Relaxed structures: amorphous Ti73Bi19W8 oxide

A learned potential made each cell by melting and quenching, and DFT then relaxed it at 0 K.

A cell of the glass, with its volume free (Bi6O66Ti24W3), relaxed in r2SCAN+rVV10:
99
Lattice="10.8029 0 0 0 10.8029 0 0 0 10.8029" pbc="T T T"
Ti 2.192 6.966 0.047
Ti 3.613 3.781 0.111
O 5.288 5.209 0.229
Ti 0.343 2.8 0.726
O 6.139 10.581 0.721
O 10.5 4.445 0.862
O 2.601 5.248 0.938
Ti 4.675 9.324 0.892
O 7.725 6.215 1.012
O 3.326 7.909 0.972
O 7.352 3.407 1.185
Ti 7.594 7.986 1.261
O 0.85 6.792 1.396
O 9.528 8.308 1.525
O 5.769 8.045 1.643
O 1.096 9.472 1.674
O 3.809 10.56 1.95
Bi 5.563 1.828 2.042
O 10.002 2.01 1.971
O 4.296 3.631 1.976
O 1.471 3.163 2.187
Ti 0.86 5.069 2.331
Bi 4.353 5.729 2.433
Ti 8.627 3.27 2.555
W 0.183 8.162 2.666
O 7.604 9.173 2.986
Ti 2.407 10.169 3.134
O 1.17 0.614 3.422
O 7.64 1.997 3.371
O 10.4 4.043 3.494
O 10.671 6.418 3.486
O 8.139 4.698 3.642
Ti 0.504 2.247 3.731
O 2.379 5.303 3.687
O 1.843 8.41 3.756
O 10.03 8.947 4.001
O 4.92 2.485 4.316
O 5.472 5.129 4.396
W 8.069 8.771 4.635
Ti 9.453 5.368 4.682
O 8.522 7.058 4.732
O 3.295 10.367 4.694
O 9.845 1.795 4.883
O 1.73 2.89 4.923
O 6.57 0.411 5.228
Ti 8.075 1.564 5.222
Ti 2.105 4.583 5.356
O 6.348 8.484 5.391
W 5.448 3.692 5.469
Bi 3.606 8.541 5.622
O 7.259 3.232 5.699
O 8.759 10.08 5.726
O 0.352 5.031 5.775
O 3.748 4.218 6.287
O 8.896 5.021 6.524
Bi 0.073 10.057 6.488
O 2.488 6.271 6.712
Ti 6.139 0.44 6.972
O 5.361 2.173 6.988
O 4.705 9.911 7.027
O 10.754 7.91 7.1
O 7.989 1.25 7.194
O 5.906 4.848 7.203
Ti 6.312 8.224 7.247
O 7.807 7.318 7.324
O 2.378 9.006 7.443
O 0.197 1.288 7.526
Ti 10.612 4.452 7.512
O 4.87 7.157 7.642
O 1.364 3.557 7.833
Ti 7.605 4.454 7.805
Ti 3.966 5.563 7.792
Ti 1.47 7.33 7.978
O 7.012 9.721 8.039
O 3.283 1.43 8.265
O 9.282 3.307 8.304
O 9.858 10.06 8.417
Ti 9.347 1.408 8.492
O 0.094 5.875 8.552
Ti 3.497 10.349 8.576
Ti 1.576 1.948 8.756
Ti 5.151 2.501 8.859
Bi 9.231 7.485 8.871
O 5.625 0.679 8.953
O 4.029 4.065 9.042
O 6.728 3.383 9.242
O 7.908 5.576 9.222
O 2.831 6.363 9.172
O 1.864 10.74 9.468
O 1.032 8.08 9.754
O 4.357 9.413 9.849
O 8.301 0.763 9.942
Ti 6.952 10.435 9.881
O 10.738 1.647 9.997
O 2.031 2.868 10.43
O 7.606 8.653 10.368
Bi 0.087 10.08 10.428
O 4.68 2.266 10.743
Ti 6.995 4.819 10.793

A cell of the glass, with its volume free (Bi6O65Ti25W2), relaxed in r2SCAN+rVV10:
98
Lattice="10.7893 0 0 0 10.7893 0 0 0 10.7893" pbc="T T T"
O 5.643 0.048 0.237
O 1.097 7.407 0.289
Ti 7.561 7.883 0.42
Ti 8.918 3.012 0.51
Ti 2.836 4.125 0.703
O 1.462 10.752 0.728
Ti 5.854 4.678 0.845
O 8.991 6.943 0.819
O 10.551 2.121 0.932
Ti 10.749 6.234 0.896
O 3.386 8.703 0.9
O 3.919 5.539 0.985
Ti 7.179 10.669 1.036
O 6.367 6.38 1.136
O 1.165 4.786 1.208
O 7.766 1.805 1.259
O 4.537 3.196 1.329
O 9.507 4.199 1.895
O 7.015 8.89 1.914
Ti 0.024 0.498 2.028
O 2.165 2.801 2.021
Ti 2.74 10.101 2.113
O 9.223 10.442 2.201
Bi 4.41 7.351 2.372
Ti 0.377 3.372 2.49
O 6.696 4.073 2.488
O 3.779 0.747 2.566
O 10.447 6.481 2.804
O 6.677 0.32 2.922
Ti 3.813 2.639 2.976
O 2.347 7.067 2.952
Ti 6.928 2.288 3.053
O 1.224 10.261 3.103
Bi 8.309 5.77 3.194
O 0.039 1.793 3.398
O 3.938 9.325 3.426
Ti 8.069 9.782 3.65
O 3.747 4.337 3.867
O 5.33 2.074 3.972
O 0.925 4.493 3.99
Ti 1.059 6.629 3.992
Ti 5.012 10.719 4.038
O 8.463 8.07 4.244
O 8.063 2.144 4.356
O 2.593 2.245 4.723
O 6.392 9.519 4.72
O 9.112 4.61 4.822
O 4.814 7.181 4.772
O 0.468 8.151 4.8
O 9.241 10.405 4.904
Ti 2.399 4.141 5.022
Bi 0.669 0.259 5.479
O 2.334 6.057 5.541
O 7.244 6.209 5.516
O 4.323 0.336 5.651
Ti 9.727 8.452 5.738
Ti 6.756 7.96 5.791
Ti 8.427 1.813 6.16
W 3.778 7.086 6.219
Ti 3.35 1.727 6.409
Ti 8.528 5.122 6.414
O 2.964 8.574 6.453
O 10.255 1.839 6.573
O 9.795 6.763 6.624
O 8.025 8.629 6.835
O 2.534 3.629 6.874
O 10.606 9.594 6.921
O 7.85 3.346 7.009
O 7.692 0.605 7.158
O 5.469 7.699 7.173
O 2.075 0.881 7.277
O 4.249 5.569 7.361
O 10.142 4.678 7.533
O 4.585 2.453 7.638
O 7.294 5.474 8.107
Ti 3.827 4.02 8.299
Bi 0.227 2.803 8.415
W 10.569 6.394 8.433
O 1.507 6.755 8.42
Bi 9.074 10.047 8.48
Ti 5.748 6.483 8.693
Ti 7.243 3.672 8.932
Bi 5.166 0.521 8.986
O 9.752 7.863 9.021
O 0.081 0.643 9.174
O 2.388 9.359 9.15
O 6.485 2.122 9.323
O 9.064 2.858 9.436
O 5.378 4.585 9.497
O 4.094 7.046 9.507
O 6.697 7.669 9.596
Ti 1.804 0.185 9.665
O 2.631 3.966 9.672
O 3.275 1.208 9.764
O 10.383 5.371 9.953
Ti 2.656 7.866 10.1
O 8.12 9.673 10.598
O 7.507 4.242 10.768

A cell of the glass, with its volume free (Bi6O66Ti24W3), relaxed in r2SCAN+rVV10:
99
Lattice="10.6899 0 0 0 10.6899 0 0 0 10.6899" pbc="T T T"
O 1.272 0.951 0.207
O 5.925 0.455 0.512
O 1.16 6.16 0.553
Ti 3.273 7.059 0.564
O 5.108 7.61 0.64
Ti 8.163 4.725 0.666
O 6.315 4.813 0.682
O 0.253 9.121 0.686
W 6.162 9.157 0.683
Ti 10.393 7.241 0.754
O 7.831 8.816 0.948
O 3.553 1.478 0.955
O 3.572 5.28 1.132
Ti 1.773 4.432 1.268
O 9.094 6.099 1.445
O 9.079 0.57 1.503
O 8.514 3.173 1.451
O 0.721 2.999 1.822
Ti 4.988 4.225 1.852
Ti 1.882 1.591 1.996
O 2.753 7.808 2.115
Ti 4.863 0.91 2.215
O 5.735 2.554 2.189
O 5.349 9.691 2.327
Ti 10.11 9.971 2.276
O 3.037 3.406 2.574
O 10.33 7.898 2.673
O 0.81 0.284 2.77
O 1.406 5.396 2.952
O 7.216 7.312 2.97
O 3.24 0.695 3.275
Bi 8.052 2.025 3.275
O 5.249 5.138 3.331
Ti 8.854 6.943 3.514
Ti 1.744 7.161 3.609
O 9.056 10.046 3.824
O 9.156 5.22 3.94
Bi 5.321 7.78 3.856
O 5.788 0.858 4.009
Ti 2.736 4.511 4.133
O 3.138 6.349 4.48
O 1.728 8.888 4.496
O 7.117 3.508 4.769
O 9.551 2.686 4.89
Ti 2.631 10.488 4.854
O 1.417 3.944 5.149
Ti 10.289 4.357 5.082
Ti 5.805 4.627 5.146
O 0.503 6.737 5.057
O 4.156 3.669 5.151
O 8.629 7.728 5.238
O 4.259 9.607 5.215
O 6.255 6.407 5.358
O 6.577 9.173 5.351
O 1.209 1.043 5.466
Ti 8.603 9.598 5.503
W 5.662 0.24 5.724
O 7.677 0.574 5.875
O 3.812 1.15 5.956
Ti 0.911 7.997 6.293
O 10.289 9.686 6.434
O 5.925 1.963 6.6
Ti 7.149 7.46 6.707
Bi 8.096 2.601 6.772
O 9.733 4.636 6.784
O 2.123 9.765 6.77
Ti 4.222 2.778 6.864
W 0.769 0.543 7.134
O 5.633 4.324 7.078
O 2.311 7.071 7.153
O 3.004 3.999 7.534
O 10.356 7.376 7.502
O 8.042 8.936 7.46
O 9.926 1.393 7.578
O 5.38 10.441 7.571
O 7.842 6.176 7.733
O 5.556 7.373 7.684
Bi 3.824 8.831 8.101
O 1.863 1.547 8.176
Ti 2.369 5.525 8.22
Ti 9.706 5.725 8.334
Ti 9.485 8.915 8.611
O 0.587 9.895 8.723
O 0.691 5.242 8.808
Bi 5.837 5.567 8.832
O 4.523 2.098 8.918
O 7.322 1.623 9.101
Ti 5.819 0.701 9.242
O 3.688 6.069 9.352
O 5.994 9.398 9.573
O 8.938 10.229 9.631
O 3.265 10.548 9.626
O 8.76 4.613 9.658
Ti 2.865 1.859 9.826
O 9.551 7.383 9.772
O 2.472 8.22 10.047
Ti 1.599 9.87 10.226
Bi 9.312 1.523 10.277
O 2.28 3.478 10.376

A cell of the glass, with its volume free (Bi8O66Ti24W2), relaxed in r2SCAN+rVV10:
100
Lattice="10.8064 0 0 0 10.8064 0 0 0 10.8064" pbc="T T T"
O 5.903 5.515 0.055
O 10.23 8.7 0.192
O 8.685 5.954 0.356
O 7.519 8.825 0.374
O 2.16 8.638 0.53
O 7.431 3.329 0.777
O 0.765 6.472 0.761
O 3.906 0.902 1.004
O 1.285 1.319 0.962
Ti 2.881 2.634 1.025
O 4.462 3.545 1.02
Ti 7.481 1.508 1.052
O 3.291 6.272 1.091
Ti 2.408 10.344 1.179
O 9.853 4.168 1.427
Ti 10.722 2.583 1.636
O 1.609 3.831 1.611
Ti 0.487 8.393 1.678
O 6.67 6.994 1.846
Bi 5.78 9.064 1.875
O 6.337 0.551 2.137
O 9.069 1.7 2.096
Bi 5.015 5.485 2.252
O 0.969 10.014 2.31
Ti 1.582 5.594 2.42
O 3.632 9.801 2.528
O 9.791 7.821 2.639
Bi 8.95 5.579 2.927
O 1.804 7.55 2.915
Ti 4.739 1.32 2.977
O 2.937 1.781 3.116
O 0.362 2.075 3.404
O 5.598 2.85 3.453
O 0.237 5.455 3.517
O 9.353 10.458 3.531
O 4.721 7.612 3.557
O 2.94 5.267 3.693
O 6.787 9.114 3.781
Ti 3.005 8.513 3.851
Ti 9.512 1.313 4.019
O 8.596 3.739 4.163
Ti 9.369 8.695 4.225
O 4.982 0.309 4.486
Ti 1.79 1.134 4.577
O 7.676 1.461 4.639
O 6.318 5.362 4.563
Ti 6.899 3.464 4.673
O 8.224 7.211 4.747
Ti 6.327 7.286 4.712
O 2.489 10.189 4.903
Ti 6.912 10.635 4.938
O 10.802 8.38 5.152
O 2.861 7.422 5.33
O 0.078 0.841 5.481
W 2.39 5.386 5.538
O 1.609 3.816 5.59
O 8.313 9.762 5.717
O 2.93 1.643 5.885
Ti 4.112 0.172 6.281
O 6.034 7.823 6.386
O 6.581 3.182 6.453
O 3.852 5.047 6.526
O 6.04 0.031 6.6
O 1.136 6.168 6.646
Bi 1.427 8.32 6.853
O 3.858 9.411 7.12
Bi 8.453 8.183 7.18
Ti 10.438 0.489 7.334
O 9.001 1.456 7.383
O 10.301 9.43 7.459
Bi 6.268 4.955 7.586
Bi 2.906 3.115 7.871
O 4.168 1.234 8.004
O 1.059 1.559 8.04
Bi 7.086 1.123 8.255
Ti 5.1 8.562 8.368
O 7.771 9.794 8.48
O 4.944 3.853 8.786
O 6.303 7.359 9.036
O 7.542 3.989 9.202
O 0.982 7.377 9.19
O 3.707 7.607 9.206
O 10.171 5.1 9.339
O 8.811 7.654 9.358
O 10.386 0.045 9.487
O 2.486 5.197 9.535
O 5.131 9.956 9.535
Ti 4.146 0.706 9.828
Ti 0.849 1.196 9.85
O 2.769 2.433 9.994
O 2.435 10.74 9.988
Ti 10.258 6.781 10.088
Ti 8.829 9.6 10.094
W 2.473 6.774 10.267
O 5.782 1.754 10.351
O 10.301 2.565 10.449
Ti 5.876 3.674 10.438
Ti 9.121 4.08 10.392
O 8.126 0.527 10.521
Ti 7.201 6.956 10.745

A cell of the glass, with its volume free (Bi6O66Ti24W3), relaxed in r2SCAN+rVV10:
99
Lattice="10.6784 0 0 0 10.6784 0 0 0 10.6784" pbc="T T T"
Ti 3.502 0.11 0.07
O 2.224 4.156 0.101
O 8.434 1.562 0.221
O 4.545 5.645 0.198
O 1.899 9.923 0.441
Ti 9.641 4.96 0.519
Ti 0.061 10.035 0.738
O 4.642 3.054 0.801
O 10.529 3.199 0.926
O 4.079 8.54 1.003
O 6.612 9.638 1.071
Bi 6.394 1.17 1.251
W 3.668 4.413 1.33
W 2.345 7.935 1.261
O 0.301 8.13 1.418
Bi 6.754 5.441 1.6
O 8.738 6.308 1.613
O 4.292 0.316 1.854
O 2.683 6.328 1.941
O 10.675 0.592 1.976
Ti 9.367 2.012 2.009
O 0.293 5.46 2.028
O 8.202 3.508 2.347
O 2.405 3.301 2.442
Ti 5.486 8.835 2.388
O 6.112 7.272 2.57
Ti 9.986 7.186 2.73
O 8.203 0.761 2.778
O 2.117 8.978 2.839
O 4.529 4.686 2.938
Ti 0.848 4.089 3.027
O 9.031 8.701 3.122
O 10.232 2.862 3.533
Bi 3.281 1.225 3.624
O 5.295 2.189 3.949
O 6.485 9.711 3.906
O 9.493 5.659 4.134
O 4.182 8.571 4.065
Ti 8.351 10.108 4.067
Ti 8.602 4.088 4.16
O 6.864 4.75 4.18
O 0.576 7.342 4.266
Ti 2.202 8.314 4.585
Ti 5.272 4.002 4.653
O 1.277 4.649 4.727
O 9.923 0.156 4.975
O 4.386 0.28 5.215
O 3.176 2.957 5.176
Ti 5.275 9.277 5.349
O 7.71 1.11 5.377
O 8.593 8.798 5.741
O 1.555 9.598 5.693
Ti 5.867 1.397 5.817
O 8.999 3.344 5.795
O 4.432 5.176 5.816
Ti 10.586 6.19 5.785
O 6.135 7.54 5.822
O 2.83 7.206 5.964
O 6.088 3.152 6.182
Ti 9.255 1.581 6.269
O 0.721 2.198 6.3
W 1.869 3.52 6.297
Ti 10.316 9.484 6.252
O 8.815 6.012 6.552
Ti 4.612 6.714 6.634
O 6.33 10.321 6.703
Ti 7.792 7.464 6.829
O 0.107 7.685 6.821
O 0.872 5.055 6.964
O 4.363 8.913 7.006
O 4.787 1.343 7.559
O 9.903 10.625 7.555
O 2.919 3.439 7.827
Bi 2.418 8.578 7.899
O 8.51 1.978 8.021
O 6.215 6.177 7.955
Bi 7.585 4.136 8.21
Ti 5.429 10.261 8.341
O 3.764 6.774 8.38
O 8.191 8.018 8.477
Ti 4.336 2.423 8.936
O 0.441 3.371 8.949
O 5.641 3.572 9.005
Bi 1.6 5.449 9.121
O 3.59 9.988 9.085
O 7.274 10.445 9.129
Ti 8.913 0.671 9.342
O 5.679 8.585 9.254
Ti 5.375 6.779 9.494
O 10.367 5.895 9.936
O 0.091 0.798 10
O 5.187 0.892 9.988
O 2.763 1.683 10.1
Ti 7.526 8.728 10.06
O 2.008 7.513 10.189
Ti 0.989 2.459 10.263
O 8.084 4.431 10.346
O 9.18 9.554 10.489
O 6.864 6.984 10.603
